Relaxed structures: Fm-3m TiN(100) on Pnnm OsP2(101)

4 cells of TiN(100) on 1 of OsP2(101), with [01-1] along [10-1]; the film is strained by −1.5% and −1.9% in the plane and +0.8% along its normal. The learned potential PET-MAD placed the film on the substrate, for up to three pairs of terminations. DFT then relaxed up to 6 Å on each side of the interface, with the rest of the substrate held and the rest of the film rigid, and the same atoms of each slab alone.

The interface (24 N, 18 Os, 36 P and 24 Ti atoms), relaxed in r2SCAN+rVV10:
102
Lattice="5.8719 0 0 0 5.8946 0 0 0 48" pbc="T T F"
P 5.146 3.721 6.877
P 2.208 5.129 6.872
Os 2.994 3.022 7.281
Os 0.06 5.828 7.283
P 3.725 0.76 7.388
P 0.787 2.197 7.387
P 3.655 3.693 9.309
P 0.72 5.153 9.309
Os 4.367 0.008 9.728
Os 1.428 2.942 9.726
P 2.166 0.752 10.119
P 5.098 2.198 10.12
P 2.19 3.696 11.818
P 5.126 5.146 11.818
Os 2.907 0 12.231
Os 5.843 2.947 12.231
P 0.689 0.748 12.644
P 3.625 2.199 12.644
P 0.727 3.696 14.358
P 3.663 5.146 14.358
Os 1.444 0 14.771
Os 4.38 2.947 14.771
P 5.098 0.748 15.184
P 2.162 2.199 15.184
P 5.136 3.696 16.898
P 2.2 5.146 16.898
Os 5.853 0 17.311
Os 2.917 2.947 17.311
P 3.634 0.748 17.724
P 0.698 2.199 17.724
P 3.672 3.696 19.438
P 0.736 5.146 19.438
Os 4.39 0 19.851
Os 1.454 2.947 19.851
P 2.171 0.748 20.264
P 5.107 2.199 20.264
P 2.209 3.696 21.977
P 5.145 5.146 21.977
Os 2.926 0 22.391
Os 5.862 2.947 22.391
P 0.708 0.748 22.804
P 3.644 2.199 22.804
P 0.735 3.698 24.526
P 3.671 5.143 24.526
Os 4.403 2.947 24.923
Os 1.467 5.894 24.923
P 5.122 0.757 25.305
P 2.186 2.19 25.305
P 5.062 3.737 27.19
P 2.126 5.104 27.19
Os 5.84 0.04 27.428
Os 2.904 2.906 27.428
P 3.643 0.716 27.837
P 0.707 2.23 27.838
Ti 0.077 0.022 29.935
Ti 3.013 2.921 29.935
Ti 0.102 2.963 30.438
N 1.569 4.424 30.401
N 4.505 4.414 30.401
Ti 3.038 5.874 30.438
N 1.586 1.449 30.454
N 4.522 1.494 30.454
N 3.047 0.002 32.489
Ti 1.575 1.474 32.503
Ti 4.511 1.469 32.503
N 0.111 2.941 32.489
N 3.044 2.947 32.543
Ti 1.574 4.422 32.523
Ti 4.51 4.416 32.523
N 0.108 5.89 32.544
Ti 0.111 2.956 34.606
Ti 3.047 5.882 34.606
Ti 0.109 0 34.669
N 1.577 1.47 34.675
N 4.513 1.472 34.675
Ti 3.045 2.942 34.669
N 1.577 4.418 34.677
N 4.513 4.419 34.677
Ti 1.577 1.472 36.815
Ti 4.513 1.472 36.815
N 0.11 2.944 36.782
N 3.046 2.944 36.782
Ti 1.577 4.419 36.815
Ti 4.513 4.419 36.815
N 0.11 5.891 36.782
N 3.046 5.891 36.782
N 1.577 1.47 38.925
N 4.513 1.47 38.925
Ti 0.107 2.943 38.902
Ti 3.043 2.943 38.902
N 1.577 4.417 38.925
N 4.513 4.417 38.925
Ti 0.107 5.891 38.902
Ti 3.043 5.891 38.902
Ti 1.577 1.469 40.923
Ti 4.513 1.469 40.923
Ti 1.577 4.416 40.923
Ti 4.513 4.416 40.923
N 0.11 2.945 41.125
N 3.046 2.945 41.125
N 0.11 5.892 41.125
N 3.046 5.892 41.125

The slab of Pnnm OsP2(101) alone (18 Os and 36 P atoms), relaxed in r2SCAN+rVV10:
54
Lattice="5.8719 0 0 0 5.8946 0 0 0 34.56" pbc="T T F"
P 5.146 3.721 6.846
P 2.208 5.129 6.841
Os 2.994 3.022 7.25
Os 0.06 5.828 7.252
P 3.725 0.76 7.357
P 0.787 2.197 7.356
P 3.655 3.693 9.278
P 0.72 5.153 9.279
Os 4.367 0.008 9.697
Os 1.428 2.942 9.695
P 2.166 0.752 10.088
P 5.098 2.198 10.089
P 2.19 3.696 11.787
P 5.126 5.146 11.787
Os 2.907 0 12.201
Os 5.843 2.947 12.201
P 0.689 0.748 12.614
P 3.625 2.199 12.614
P 0.727 3.696 14.327
P 3.663 5.146 14.327
Os 1.444 0 14.74
Os 4.38 2.947 14.74
P 5.098 0.748 15.154
P 2.162 2.199 15.154
P 5.136 3.696 16.867
P 2.2 5.146 16.867
Os 5.853 0 17.28
Os 2.917 2.947 17.28
P 3.634 0.748 17.694
P 0.698 2.199 17.694
P 3.672 3.696 19.407
P 0.736 5.146 19.407
Os 4.39 0 19.82
Os 1.454 2.947 19.82
P 2.171 0.748 20.233
P 5.107 2.199 20.233
P 2.209 3.696 21.947
P 5.145 5.146 21.947
Os 2.926 0 22.36
Os 5.862 2.947 22.36
P 0.708 0.748 22.773
P 3.644 2.199 22.773
P 0.736 3.694 24.49
P 3.672 5.149 24.491
Os 4.404 2.963 24.896
Os 1.468 5.879 24.896
P 5.114 0.761 25.295
P 2.178 2.187 25.295
P 5.024 3.719 27.158
P 2.087 5.123 27.159
Os 5.756 0.078 27.355
Os 2.821 2.87 27.355
P 3.602 0.767 27.756
P 0.666 2.18 27.756

The strained slab of Fm-3m TiN(100) alone (24 N and 24 Ti atoms), relaxed in r2SCAN+rVV10:
48
Lattice="5.8719 0 0 0 5.8946 0 0 0 24" pbc="T T F"
N 1.589 1.47 6.628
N 4.524 1.47 6.628
N 1.589 4.417 6.628
N 4.524 4.417 6.628
Ti 0.12 2.944 6.814
Ti 3.057 2.944 6.814
Ti 0.121 5.891 6.814
Ti 3.057 5.891 6.814
Ti 1.589 1.47 8.84
Ti 4.524 1.47 8.84
N 0.121 2.944 8.798
N 3.057 2.944 8.798
Ti 1.589 4.418 8.84
Ti 4.525 4.418 8.84
N 0.12 5.891 8.798
N 3.057 5.891 8.798
Ti 0.121 2.944 10.895
Ti 3.057 2.944 10.895
Ti 0.121 5.891 10.895
Ti 3.057 5.891 10.895
N 1.589 1.47 10.965
N 4.525 1.47 10.965
N 1.589 4.418 10.965
N 4.525 4.418 10.965
N 0.121 2.943 13.049
N 3.057 2.943 13.049
N 0.121 5.891 13.049
N 3.057 5.891 13.049
Ti 1.588 1.471 13.082
Ti 4.524 1.471 13.082
Ti 1.588 4.418 13.082
Ti 4.524 4.418 13.082
N 1.588 1.469 15.192
N 4.524 1.469 15.192
Ti 0.118 2.943 15.169
Ti 3.054 2.943 15.169
N 1.588 4.416 15.192
N 4.524 4.416 15.192
Ti 0.118 5.89 15.169
Ti 3.054 5.89 15.169
Ti 1.588 1.468 17.19
Ti 4.524 1.468 17.19
Ti 1.588 4.416 17.19
Ti 4.524 4.416 17.19
N 0.121 2.944 17.392
N 3.057 2.944 17.392
N 0.121 5.891 17.392
N 3.057 5.891 17.392
